Relaxed structures from a DFT study of gaseous TaF5(py); name: pentafluoro(pyridine)tantalum

They can include metastable forms and fragments. An ion may have rearranged or come apart. Learned potentials proposed many of the starting structures.

The neutral form of TaF5(py) (5 C, 5 F, 5 H, 1 N and 1 Ta atoms, singlet), relaxed in ωB97X-D3(BJ):
17
pbc="F F F"
Ta 0.993 -0.718 -2.131
F 2.597 -0.213 -1.265
F -0.815 -1.076 -2.554
F 1.094 -2.377 -1.23
F 0.685 1.091 -2.587
F 1.742 -1.262 -3.748
C 0.647 -0.382 1.019
C 0.118 0.003 2.244
C -1.053 0.761 2.259
C -1.652 1.106 1.048
C -1.058 0.681 -0.135
N 0.067 -0.047 -0.141
H 1.561 -0.975 0.945
H 0.62 -0.289 3.168
H -1.496 1.08 3.207
H -2.569 1.697 1.012
H -1.482 0.92 -1.112

The cation of TaF5(py) (5 C, 5 F, 5 H, 1 N and 1 Ta atoms, charge +1, doublet), relaxed in ωB97X-D3(BJ):
17
pbc="F F F"
Ta 1.006 -0.865 -2.241
F 0.44 0.875 -2.691
F 1.252 -2.321 -1.069
F 2.496 -0.081 -1.394
F -0.81 -1.36 -2.363
F 1.709 -1.49 -3.814
C 0.716 -0.248 0.988
C 0.185 0.208 2.259
C -1.034 0.877 2.295
C -1.688 1.076 1.084
C -1.089 0.588 -0.144
N 0.076 -0.05 -0.159
H 1.674 -0.777 0.932
H 0.763 0.011 3.168
H -1.46 1.231 3.237
H -2.651 1.594 1.026
H -1.584 0.731 -1.112

The anion of TaF5(py) (5 C, 5 F, 5 H, 1 N and 1 Ta atoms, charge -1, doublet), relaxed in ωB97X-D3(BJ):
17
pbc="F F F"
Ta -0.872 -1.017 1.89
F -1.597 -1.855 3.462
F 0.606 -2.239 1.876
F 0.193 0.17 2.952
F -1.895 -2.158 0.74
F -2.324 0.234 1.852
C 1.264 0.254 0.08
C 1.802 0.859 -1.027
C 0.994 1.163 -2.155
C -0.377 0.804 -2.062
C -0.871 0.199 -0.935
N -0.08 -0.097 0.172
H 1.87 0.017 0.957
H 2.868 1.104 -1.018
H 1.405 1.645 -3.045
H -1.066 1.002 -2.889
H -1.92 -0.087 -0.849

The neutral form of TaF4(py) (5 C, 4 F, 5 H, 1 N and 1 Ta atoms, doublet), relaxed in ωB97X-D3(BJ):
16
pbc="F F F"
Ta 0.102 2.517 0.708
F 1.946 1.996 0.694
F -0.292 2.834 -1.119
F -0.513 4.241 1.202
F -0.301 1.804 2.416
C -0.626 -0.065 -1.091
C -0.728 -1.4 -1.462
C -0.159 -2.372 -0.639
C 0.497 -1.968 0.522
C 0.561 -0.611 0.818
N 0.004 0.319 0.029
H -1.049 0.737 -1.7
H -1.247 -1.667 -2.385
H -0.225 -3.432 -0.901
H 0.961 -2.691 1.196
H 1.069 -0.243 1.712

The cation of TaF4(py) (5 C, 4 F, 5 H, 1 N and 1 Ta atoms, charge +1, singlet), relaxed in ωB97X-D3(BJ):
16
pbc="F F F"
Ta 0.152 2.439 0.718
F 1.953 2.179 0.554
F -0.867 2.77 -0.772
F 0.227 4.207 1.216
F -0.599 1.831 2.272
C -0.6 -0.062 -1.121
C -0.656 -1.392 -1.508
C -0.111 -2.365 -0.669
C 0.475 -1.971 0.538
C 0.493 -0.625 0.86
N -0.035 0.317 0.045
H -1.015 0.729 -1.747
H -1.123 -1.656 -2.459
H -0.143 -3.421 -0.95
H 0.912 -2.698 1.225
H 0.939 -0.282 1.797

The anion of TaF4(py) (5 C, 4 F, 5 H, 1 N and 1 Ta atoms, charge -1, singlet), relaxed in ωB97X-D3(BJ):
16
pbc="F F F"
Ta 0.121 2.381 0.709
F 2.009 2.01 1.012
F -0.027 2.858 -1.151
F -1.031 3.915 0.997
F -0.157 1.988 2.572
C -0.62 -0.03 -1.122
C -0.792 -1.35 -1.445
C -0.248 -2.384 -0.632
C 0.509 -1.952 0.488
C 0.666 -0.616 0.768
N 0.079 0.394 0.006
H -1.028 0.77 -1.742
H -1.355 -1.59 -2.354
H -0.382 -3.441 -0.87
H 0.998 -2.677 1.147
H 1.259 -0.276 1.618
